Relaxed structures from a DFT study of these cases:
- (2,4-dimethylpentadienyl)(ethylcyclopentadienyl)ruthenium adsorbed on a full inhibitor layer of butylphosphonic acid (bound by BuPO3H2 → PC4H10O3* + ½ H2; 5.6 per nm²) on bare TiN(100)
- the reaction [C4H9O3P]H* + Ru(EtCp)(dmpd) → [C4H9O3P]Ru(EtCp)* + Hdmpd (Ru(EtCp)(dmpd) = (2,4-dimethylpentadienyl)(ethylcyclopentadienyl)ruthenium) at a full inhibitor layer of butylphosphonic acid (bound by BuPO3H2 → PC4H10O3* + ½ H2; 5.6 per nm²) on bare TiN(100)
- the reaction Ru(EtCp)(dmpd) → Ru(EtCp)* + dmpd* (Ru(EtCp)(dmpd) = (2,4-dimethylpentadienyl)(ethylcyclopentadienyl)ruthenium) at a full inhibitor layer of butylphosphonic acid (bound by BuPO3H2 → PC4H10O3* + ½ H2; 5.6 per nm²) on bare TiN(100)
- the reaction Ru(EtCp)(dmpd) → Ru(dmpd)* + EtCp* (Ru(EtCp)(dmpd) = (2,4-dimethylpentadienyl)(ethylcyclopentadienyl)ruthenium) at a full inhibitor layer of butylphosphonic acid (bound by BuPO3H2 → PC4H10O3* + ½ H2; 5.6 per nm²) on bare TiN(100)
- (2,4-dimethylpentadienyl)(ethylcyclopentadienyl)ruthenium adsorbed on a full inhibitor layer of butylphosphonic acid (bound by BuPO3H2 → PC4H10O3* + ½ H2; 5.6 per nm²), less one molecule per cell, on bare TiN(100)
- the reaction [C4H9O3P]H* + Ru(EtCp)(dmpd) → [C4H9O3P]Ru(EtCp)* + Hdmpd (Ru(EtCp)(dmpd) = (2,4-dimethylpentadienyl)(ethylcyclopentadienyl)ruthenium) at a full inhibitor layer of butylphosphonic acid (bound by BuPO3H2 → PC4H10O3* + ½ H2; 5.6 per nm²), less one molecule per cell, on bare TiN(100)
- the reaction Ru(EtCp)(dmpd) → Ru(EtCp)* + dmpd* (Ru(EtCp)(dmpd) = (2,4-dimethylpentadienyl)(ethylcyclopentadienyl)ruthenium) at a full inhibitor layer of butylphosphonic acid (bound by BuPO3H2 → PC4H10O3* + ½ H2; 5.6 per nm²), less one molecule per cell, on bare TiN(100)
- the reaction Ru(EtCp)(dmpd) → Ru(dmpd)* + EtCp* (Ru(EtCp)(dmpd) = (2,4-dimethylpentadienyl)(ethylcyclopentadienyl)ruthenium) at a full inhibitor layer of butylphosphonic acid (bound by BuPO3H2 → PC4H10O3* + ½ H2; 5.6 per nm²), less one molecule per cell, on bare TiN(100)

They can include metastable forms and reference structures, such as a clean host or a free molecule. Learned potentials proposed many of the starting structures, and made any amorphous part.

A slab (C50H110N80O27P9RuTi80), relaxed in r2SCAN+rVV10 with the first 80 atoms held:
357
Lattice="13.3585 0 0 0 13.3585 0 0 0 35" pbc="T T F"
N 0 0 6
N 6.679 0 6
Ti 4.676 0.668 6
Ti 11.355 0.668 6
N 2.672 1.336 6
N 9.351 1.336 6
Ti 0.668 2.004 6
Ti 7.347 2.004 6
N 5.343 2.672 6
N 12.023 2.672 6
Ti 3.34 3.34 6
Ti 10.019 3.34 6
N 1.336 4.008 6
N 8.015 4.008 6
Ti 6.011 4.676 6
Ti 12.691 4.676 6
N 4.008 5.343 6
N 10.687 5.343 6
Ti 2.004 6.011 6
Ti 8.683 6.011 6
N 0 6.679 6
N 6.679 6.679 6
Ti 4.676 7.347 6
Ti 11.355 7.347 6
N 2.672 8.015 6
N 9.351 8.015 6
Ti 0.668 8.683 6
Ti 7.347 8.683 6
N 5.343 9.351 6
N 12.023 9.351 6
Ti 3.34 10.019 6
Ti 10.019 10.019 6
N 1.336 10.687 6
N 8.015 10.687 6
Ti 6.011 11.355 6
Ti 12.691 11.355 6
N 4.008 12.023 6
N 10.687 12.023 6
Ti 2.004 12.691 6
Ti 8.683 12.691 6
Ti 0 0 8.112
Ti 6.679 0 8.112
N 4.676 0.668 8.112
N 11.355 0.668 8.112
Ti 2.672 1.336 8.112
Ti 9.351 1.336 8.112
N 0.668 2.004 8.112
N 7.347 2.004 8.112
Ti 5.343 2.672 8.112
Ti 12.023 2.672 8.112
N 3.34 3.34 8.112
N 10.019 3.34 8.112
Ti 1.336 4.008 8.112
Ti 8.015 4.008 8.112
N 6.011 4.676 8.112
N 12.691 4.676 8.112
Ti 4.008 5.343 8.112
Ti 10.687 5.343 8.112
N 2.004 6.011 8.112
N 8.683 6.011 8.112
Ti 0 6.679 8.112
Ti 6.679 6.679 8.112
N 4.676 7.347 8.112
N 11.355 7.347 8.112
Ti 2.672 8.015 8.112
Ti 9.351 8.015 8.112
N 0.668 8.683 8.112
N 7.347 8.683 8.112
Ti 5.343 9.351 8.112
Ti 12.023 9.351 8.112
N 3.34 10.019 8.112
N 10.019 10.019 8.112
Ti 1.336 10.687 8.112
Ti 8.015 10.687 8.112
N 6.011 11.355 8.112
N 12.691 11.355 8.112
Ti 4.008 12.023 8.112
Ti 10.687 12.023 8.112
N 2.004 12.691 8.112
N 8.683 12.691 8.112
Ti 4.675 0.675 10.234
Ti 11.355 0.659 10.228
Ti 0.667 2.006 10.232
Ti 7.353 2.008 10.225
Ti 3.338 3.334 10.226
Ti 10.021 3.34 10.225
N 8.014 4.004 10.249
Ti 6.001 4.659 10.223
Ti 12.685 4.672 10.225
N 4.002 5.342 10.248
N 10.69 5.344 10.249
Ti 1.995 6.015 10.236
Ti 8.695 5.985 10.213
N 6.679 6.679 10.232
Ti 11.376 7.346 10.221
Ti 4.656 7.35 10.216
N 9.351 8.015 10.233
Ti 0.678 8.684 10.227
Ti 7.333 8.709 10.213
Ti 3.348 10.023 10.239
Ti 10.027 10.037 10.214
Ti 6.011 11.353 10.22
Ti 12.692 11.358 10.232
Ti 2.006 12.687 10.228
Ti 8.681 12.689 10.227
N 0.002 0.001 10.261
N 6.679 0.002 10.257
N 2.671 1.334 10.26
N 9.353 1.335 10.26
N 5.344 2.669 10.258
N 12.022 2.668 10.26
N 1.334 4.009 10.258
N 0.003 6.679 10.258
N 2.67 8.018 10.261
N 5.34 9.351 10.253
N 12.027 9.353 10.253
N 1.339 10.687 10.262
N 8.017 10.691 10.252
N 4.011 12.026 10.263
N 10.688 12.026 10.261
Ti 6.682 6.679 12.21
Ti 9.343 8.014 12.208
N 11.36 0.646 12.292
N 4.671 0.688 12.311
N 0.658 2.02 12.31
N 7.355 1.994 12.291
N 3.343 3.327 12.296
N 10.01 3.355 12.297
N 6.003 4.7 12.306
N 12.691 4.66 12.288
Ti 3.996 5.342 12.335
N 1.996 6.029 12.323
N 8.675 6.028 12.334
N 4.69 7.326 12.288
N 11.334 7.367 12.303
N 0.675 8.668 12.291
N 7.358 8.668 12.338
Ti 12.026 9.353 12.348
N 3.343 10.034 12.328
N 10.021 9.99 12.28
N 6.019 11.337 12.28
N 12.683 11.368 12.309
N 2.014 12.674 12.291
N 8.68 12.709 12.295
Ti 6.691 0.007 12.375
Ti 13.355 -0.001 12.368
Ti 2.679 1.341 12.384
Ti 9.349 1.339 12.369
Ti 5.352 2.682 12.366
Ti 12.025 2.673 12.384
Ti 1.328 4.013 12.357
Ti 8.023 4.023 12.37
Ti 10.672 5.35 12.355
Ti -0.001 6.683 12.382
Ti 2.683 8.02 12.368
Ti 5.365 9.34 12.378
Ti 1.346 10.686 12.383
Ti 8.001 10.672 12.382
Ti 4.015 12.024 12.371
Ti 10.684 12.011 12.395
O 6.53 13.257 14.349
O 2.489 1.211 14.365
O 9.546 1.418 14.444
O 11.837 2.534 14.361
O 7.878 3.943 14.352
O 3.809 5.208 14.402
O 10.825 5.418 14.415
O 13.11 6.585 14.362
O 5.257 9.171 14.378
O 12.23 9.452 14.436
O 1.159 10.567 14.371
O 8.155 10.79 14.354
O 10.49 11.807 14.377
O 0.199 0.083 14.455
O 5.576 2.823 14.466
O 1.497 4.129 14.456
O 2.932 8.108 14.479
O 4.241 12.142 14.468
H 5.143 5.163 15.133
P 1.308 0.811 15.233
P 10.653 2.142 15.232
P 6.652 3.655 15.195
P 11.883 6.225 15.184
H 11.548 8.342 15.194
P 4.051 8.841 15.241
P 13.333 10.173 15.233
P 9.255 11.432 15.191
P 5.359 12.873 15.237
H 8.91 0.182 15.301
H 4.987 1.621 15.324
H 0.844 2.896 15.31
H 10.172 4.225 15.303
P 2.579 4.857 15.253
H 2.272 6.977 15.299
H 3.647 10.95 15.3
H 12.881 12.251 15.333
O 6.008 5.023 15.636
H 8.945 8.478 15.619
O 11.2 7.537 15.705
O 4.822 0.826 15.915
O 0.744 2.11 15.915
O 10.099 3.439 15.916
O 2.054 6.184 15.89
O 3.494 10.151 15.895
O 12.751 11.455 15.925
O 8.777 12.752 15.9
H 11.291 0.134 16.294
H 12.585 4.303 16.333
H 4.817 6.879 16.314
H 0.629 8.152 16.26
H 6.06 10.877 16.276
H 1.988 12.174 16.293
H 7.435 1.82 16.4
H 3.231 2.868 16.35
H 7.63 9.315 16.396
C 8.683 9.046 16.516
C 11.169 1.164 16.638
C 12.405 5.336 16.646
C 0.499 9.175 16.625
H 10.6 10.072 16.608
C 9.537 10.316 16.579
C 5.916 11.9 16.634
C 1.856 13.202 16.638
C 7.187 2.845 16.698
C 3.091 3.901 16.678
H 8.657 6.294 16.666
C 4.627 7.899 16.651
H 6.909 12.301 16.846
H 2.852 0.235 16.86
H 12.163 1.542 16.887
H 4.08 4.289 16.936
H 0.019 5.763 16.901
H 5.612 8.327 16.869
H 1.495 9.556 16.869
H 8.135 3.324 16.952
H 7.164 6.838 17.411
H 9.322 10.881 17.493
H 9.257 0.887 17.621
H 5.287 2.413 17.65
H 10.466 5.058 17.566
C 8.245 6.784 17.553
H 11.978 8.8 17.631
H 1.185 3.606 17.666
H 2.745 7.617 17.686
C 8.866 8.161 17.742
H 4.085 11.513 17.731
H 13.339 12.885 17.678
C 11.466 5.388 17.847
C 10.265 1.22 17.871
C 6.254 2.848 17.906
C 2.183 3.975 17.907
C 3.773 7.901 17.917
H 9.935 8.051 17.944
C 12.965 9.208 17.865
C 5.07 11.949 17.904
C 0.985 13.251 17.895
H 0.882 0.93 18.231
H 10.181 2.254 18.219
H 6.073 3.882 18.224
H 2.07 5.02 18.217
H 11.37 6.423 18.191
H 12.814 10.244 18.185
H 4.912 12.994 18.196
H 3.739 8.915 18.333
H 8.437 6.14 18.416
H 4.334 5.921 18.524
H 12.147 3.501 18.617
H 8.437 8.654 18.623
H 1.751 11.389 18.645
H 10.979 12.689 18.601
H 7.073 1.035 18.704
H 2.94 2.134 18.71
H 0.386 7.374 18.674
H 5.96 10.176 18.747
C 10.814 0.343 18.991
C 11.97 4.517 18.99
C 4.333 6.93 18.952
C 0.207 8.403 19.013
C 5.756 11.212 19.049
C 1.59 12.411 19.015
C 6.864 2.053 19.056
C 2.757 3.159 19.058
H 5.385 7.169 19.146
H 6.739 11.669 19.226
H 11.8 0.716 19.289
H 7.837 2.485 19.317
H 3.738 3.563 19.329
H 12.943 4.888 19.332
H 1.191 8.814 19.269
H 2.584 12.8 19.261
H 10.027 4.065 19.838
H 8.924 13.22 19.94
H 0.881 2.698 20.046
H 11.681 7.994 20.009
H 5.025 1.504 20.067
H 2.491 6.688 20.071
H 13.1 11.952 20.053
C 9.898 0.281 20.206
C 10.99 4.48 20.153
C 12.671 8.395 20.243
H 3.974 10.728 20.188
C 5.978 1.99 20.291
C 1.856 3.132 20.284
H 7.491 5.418 20.325
C 3.541 6.936 20.252
C 4.936 11.23 20.332
C 0.727 12.373 20.268
H 10.801 5.489 20.527
H 9.724 1.278 20.621
H 12.53 9.409 20.626
H 4.723 12.257 20.643
H 0.575 0.019 20.67
H 5.754 2.992 20.668
H 1.681 4.142 20.665
H 3.565 7.923 20.724
H 6.137 8.44 20.782
H 11.362 3.872 20.981
H 3.934 6.212 20.969
H 13.097 7.79 21.047
H 7.841 10.543 21.026
H 10.324 13.019 20.997
H 6.459 1.429 21.096
H 2.299 2.544 21.09
C 7.168 8.39 21.101
H 1.188 11.767 21.051
C 8.059 9.51 21.244
H 5.454 10.738 21.157
C 7.331 5.797 21.343
C 7.876 7.19 21.428
H 6.245 5.839 21.477
C 9.313 8.988 21.678
C 9.203 7.575 21.79
H 10.194 9.572 21.902
H 9.988 6.912 22.123
H 7.504 3.831 22.242
H 9.02 4.725 22.191
C 7.944 4.825 22.344
H 4.507 7.412 23.14
Ru 7.752 8.586 23.187
H 5.139 9.682 23.343
H 7.782 5.174 23.365
H 5.376 6.107 23.966
C 5.967 9.473 24.016
C 4.987 7.121 24.075
C 6.063 8.11 24.437
H 6.178 10.288 24.694
H 4.211 7.106 24.846
C 8.601 9.686 24.847
H 9.622 10.048 24.757
C 7.239 7.617 25.077
H 10.583 7.906 25.052
C 8.483 8.307 25.197
H 7.92 10.428 25.238
H 9.598 6.45 25.268
H 7.263 6.549 25.275
C 9.703 7.498 25.55
H 9.89 7.545 26.627

A slab (C50H110N80O27P9RuTi80), relaxed in r2SCAN+rVV10 with the first 80 atoms held:
357
Lattice="13.3585 0 0 0 13.3585 0 0 0 35" pbc="T T F"
N 0 0 6
N 6.679 0 6
Ti 4.676 0.668 6
Ti 11.355 0.668 6
N 2.672 1.336 6
N 9.351 1.336 6
Ti 0.668 2.004 6
Ti 7.347 2.004 6
N 5.343 2.672 6
N 12.023 2.672 6
Ti 3.34 3.34 6
Ti 10.019 3.34 6
N 1.336 4.008 6
N 8.015 4.008 6
Ti 6.011 4.676 6
Ti 12.691 4.676 6
N 4.008 5.343 6
N 10.687 5.343 6
Ti 2.004 6.011 6
Ti 8.683 6.011 6
N 0 6.679 6
N 6.679 6.679 6
Ti 4.676 7.347 6
Ti 11.355 7.347 6
N 2.672 8.015 6
N 9.351 8.015 6
Ti 0.668 8.683 6
Ti 7.347 8.683 6
N 5.343 9.351 6
N 12.023 9.351 6
Ti 3.34 10.019 6
Ti 10.019 10.019 6
N 1.336 10.687 6
N 8.015 10.687 6
Ti 6.011 11.355 6
Ti 12.691 11.355 6
N 4.008 12.023 6
N 10.687 12.023 6
Ti 2.004 12.691 6
Ti 8.683 12.691 6
Ti 0 0 8.112
Ti 6.679 0 8.112
N 4.676 0.668 8.112
N 11.355 0.668 8.112
Ti 2.672 1.336 8.112
Ti 9.351 1.336 8.112
N 0.668 2.004 8.112
N 7.347 2.004 8.112
Ti 5.343 2.672 8.112
Ti 12.023 2.672 8.112
N 3.34 3.34 8.112
N 10.019 3.34 8.112
Ti 1.336 4.008 8.112
Ti 8.015 4.008 8.112
N 6.011 4.676 8.112
N 12.691 4.676 8.112
Ti 4.008 5.343 8.112
Ti 10.687 5.343 8.112
N 2.004 6.011 8.112
N 8.683 6.011 8.112
Ti 0 6.679 8.112
Ti 6.679 6.679 8.112
N 4.676 7.347 8.112
N 11.355 7.347 8.112
Ti 2.672 8.015 8.112
Ti 9.351 8.015 8.112
N 0.668 8.683 8.112
N 7.347 8.683 8.112
Ti 5.343 9.351 8.112
Ti 12.023 9.351 8.112
N 3.34 10.019 8.112
N 10.019 10.019 8.112
Ti 1.336 10.687 8.112
Ti 8.015 10.687 8.112
N 6.011 11.355 8.112
N 12.691 11.355 8.112
Ti 4.008 12.023 8.112
Ti 10.687 12.023 8.112
N 2.004 12.691 8.112
N 8.683 12.691 8.112
Ti 4.675 0.675 10.237
Ti 11.356 0.66 10.229
Ti 0.668 2.005 10.229
Ti 7.354 2.007 10.226
Ti 3.335 3.334 10.225
Ti 10.019 3.341 10.228
Ti 6.001 4.658 10.224
Ti 12.687 4.672 10.225
N 4.002 5.342 10.25
N 10.691 5.343 10.25
Ti 1.996 6.016 10.231
Ti 8.695 5.984 10.213
N 6.679 6.679 10.233
Ti 11.375 7.344 10.22
Ti 4.656 7.351 10.217
N 9.35 8.014 10.233
Ti 0.679 8.685 10.227
Ti 7.331 8.709 10.215
Ti 3.347 10.024 10.241
Ti 10.027 10.035 10.215
Ti 6.011 11.353 10.221
Ti 12.694 11.358 10.23
Ti 2.006 12.688 10.228
Ti 8.679 12.691 10.231
N 0.002 0.001 10.262
N 6.678 0.002 10.258
N 2.671 1.334 10.263
N 9.354 1.335 10.261
N 5.344 2.669 10.26
N 12.021 2.668 10.257
N 1.335 4.009 10.261
N 8.013 4.004 10.251
N 0.003 6.679 10.257
N 2.671 8.019 10.261
N 5.339 9.351 10.255
N 12.028 9.352 10.25
N 1.339 10.687 10.264
N 8.017 10.691 10.252
N 4.011 12.027 10.264
N 10.686 12.025 10.257
Ti 6.682 6.678 12.212
Ti 9.343 8.015 12.208
N 11.36 0.649 12.296
N 4.669 0.689 12.313
N 0.658 2.023 12.297
N 7.356 1.993 12.293
N 3.343 3.326 12.291
N 10.013 3.353 12.309
N 6.002 4.699 12.305
N 12.691 4.662 12.288
Ti 3.998 5.343 12.341
N 1.997 6.034 12.307
N 8.676 6.028 12.334
N 4.689 7.326 12.287
N 11.333 7.365 12.299
N 0.678 8.67 12.291
N 7.358 8.667 12.338
Ti 12.026 9.348 12.341
N 3.341 10.035 12.331
N 10.022 9.99 12.285
N 6.019 11.337 12.28
N 12.68 11.365 12.304
N 2.015 12.674 12.284
N 8.684 12.706 12.308
Ti 6.694 0.004 12.376
Ti 2.677 1.344 12.399
Ti 9.353 1.341 12.368
Ti 5.353 2.681 12.367
Ti 12.021 2.672 12.359
Ti 1.323 4.014 12.383
Ti 8.024 4.021 12.374
Ti 10.672 5.35 12.355
Ti -0.001 6.682 12.38
Ti 2.682 8.024 12.371
Ti 5.366 9.34 12.381
Ti 1.341 10.688 12.391
Ti 8.004 10.673 12.374
Ti 4.015 12.024 12.373
Ti 10.679 12.009 12.361
Ti 13.349 13.351 12.391
O 0.199 0.077 14.374
O 2.475 1.217 14.372
O 11.86 2.534 14.412
O 7.869 3.944 14.355
O 1.484 4.162 14.39
O 3.806 5.202 14.399
O 10.833 5.409 14.419
O 13.106 6.596 14.364
O 5.255 9.162 14.379
O 12.237 9.412 14.415
O 1.126 10.596 14.391
O 8.163 10.784 14.359
O 10.511 11.788 14.434
O 6.528 13.254 14.352
O 9.561 1.418 14.457
O 5.571 2.821 14.464
O 2.926 8.104 14.475
O 4.238 12.14 14.465
H 5.12 5.16 15.131
P 1.272 0.777 15.201
P 6.639 3.659 15.195
P 2.555 4.831 15.226
P 11.882 6.231 15.186
H 11.529 8.338 15.184
P 4.045 8.833 15.239
P 13.305 10.162 15.237
P 9.237 11.422 15.219
P 5.353 12.874 15.237
H 8.909 0.181 15.304
H 4.977 1.623 15.322
P 10.641 2.155 15.261
H 13.316 2.444 15.282
H 10.176 4.245 15.299
H 2.258 6.947 15.31
H 3.648 10.945 15.294
H 11.86 11.714 15.319
O 5.993 5.025 15.632
H 8.885 8.484 15.649
O 11.177 7.536 15.697
O 4.814 0.826 15.912
O 0.618 2.032 15.894
O 10.084 3.46 15.916
O 2.054 6.157 15.899
O 3.491 10.146 15.889
O 12.577 11.37 15.926
O 8.767 12.754 15.906
H 1.983 12.155 16.239
H 3.159 2.81 16.276
H 4.795 6.867 16.313
H 0.692 8.183 16.263
H 6.042 10.877 16.281
H 11.311 0.173 16.352
H 7.419 1.826 16.409
H 12.614 4.329 16.351
H 7.586 9.316 16.461
C 3.047 3.838 16.629
C 8.641 9.045 16.556
C 0.522 9.198 16.634
C 9.5 10.312 16.616
C 5.902 11.901 16.637
C 1.838 13.175 16.603
C 11.135 1.195 16.69
C 7.17 2.852 16.703
C 12.408 5.359 16.657
H 8.593 6.291 16.696
C 4.614 7.888 16.65
H 10.559 10.053 16.657
H 2.83 0.211 16.836
H 4.045 4.198 16.897
H 0.015 5.799 16.915
H 5.6 8.309 16.871
H 1.506 9.609 16.876
H 6.895 12.299 16.854
H 12.111 1.588 16.983
H 8.115 3.334 16.96
H 7.136 6.838 17.509
H 9.286 10.883 17.526
H 9.2 0.884 17.626
H 5.269 2.413 17.648
H 1.143 3.543 17.607
H 10.457 5.086 17.556
C 8.221 6.78 17.602
H 12.004 8.773 17.622
H 13.318 12.815 17.608
H 2.727 7.615 17.678
H 4.066 11.519 17.726
C 11.458 5.403 17.849
C 8.855 8.154 17.773
C 0.953 13.195 17.849
C 10.199 1.223 17.899
C 6.23 2.86 17.905
C 2.139 3.908 17.859
C 3.756 7.894 17.913
H 9.93 8.037 17.937
C 12.982 9.193 17.87
C 5.051 11.956 17.902
H 0.825 0.869 18.191
H 6.037 3.896 18.21
H 2.031 4.95 18.178
H 11.369 6.434 18.204
H 12.808 10.222 18.201
H 4.892 13.002 18.189
H 10.1 2.251 18.259
H 3.724 8.907 18.331
H 4.313 5.911 18.515
H 8.449 6.133 18.454
H 12.106 3.499 18.607
H 1.733 11.341 18.611
H 10.912 12.686 18.612
H 7.057 1.064 18.733
H 2.894 2.059 18.653
H 0.416 7.361 18.671
H 8.458 8.647 18.667
H 5.929 10.183 18.759
C 4.306 6.918 18.949
C 10.741 0.335 19.014
C 2.711 3.083 19.006
C 11.941 4.515 18.988
C 0.228 8.386 19.013
C 1.558 12.363 18.974
C 6.839 2.085 19.069
C 5.732 11.223 19.053
H 5.355 7.159 19.157
H 6.718 11.675 19.224
H 2.545 12.763 19.228
H 11.726 0.705 19.322
H 7.808 2.527 19.33
H 3.691 3.485 19.281
H 12.918 4.867 19.339
H 1.208 8.803 19.274
H 9.986 4.086 19.819
H 8.845 13.197 19.942
H 0.832 2.626 19.99
H 11.701 7.963 20.004
H 13.06 11.902 20
H 5.001 1.531 20.08
C 10.954 4.481 20.144
H 2.458 6.647 20.051
C 9.817 0.255 20.221
C 1.81 3.051 20.231
C 3.501 6.914 20.241
C 12.69 8.366 20.243
H 3.953 10.752 20.202
C 0.686 12.321 20.221
C 5.948 2.032 20.301
H 7.394 5.45 20.346
C 4.914 11.258 20.336
H 10.779 5.489 20.528
H 9.639 1.246 20.648
H 1.642 4.059 20.622
H 12.545 9.377 20.632
H 4.7 12.289 20.632
H 0.532 13.326 20.624
H 5.71 3.038 20.66
H 3.503 7.904 20.709
H 6.093 8.49 20.804
H 2.248 2.452 21.032
H 11.309 3.859 20.969
H 3.9 6.2 20.965
H 13.116 7.757 21.044
H 7.825 10.576 20.998
H 1.141 11.714 21.007
H 10.238 12.983 21.006
H 6.431 1.49 21.117
C 7.13 8.431 21.102
C 8.036 9.542 21.217
H 5.435 10.78 21.167
C 7.266 5.839 21.365
C 7.829 7.225 21.427
H 6.185 5.896 21.528
C 9.292 9.009 21.631
C 9.168 7.598 21.758
H 10.184 9.584 21.832
H 9.952 6.929 22.078
H 8.962 4.744 22.169
H 7.431 3.881 22.283
C 7.894 4.867 22.356
H 4.491 7.515 23.188
Ru 7.757 8.638 23.173
H 7.774 5.233 23.378
H 5.169 9.78 23.352
H 5.348 6.208 24.025
C 6.002 9.564 24.018
C 4.979 7.231 24.121
C 6.079 8.204 24.452
H 9.676 10.082 24.697
H 6.234 10.383 24.684
C 8.649 9.741 24.807
H 4.215 7.245 24.904
H 10.605 7.926 25.016
C 7.254 7.699 25.083
C 8.512 8.367 25.175
H 7.99 10.501 25.201
H 9.593 6.492 25.254
H 7.261 6.634 25.298
C 9.721 7.541 25.525
H 9.916 7.593 26.601
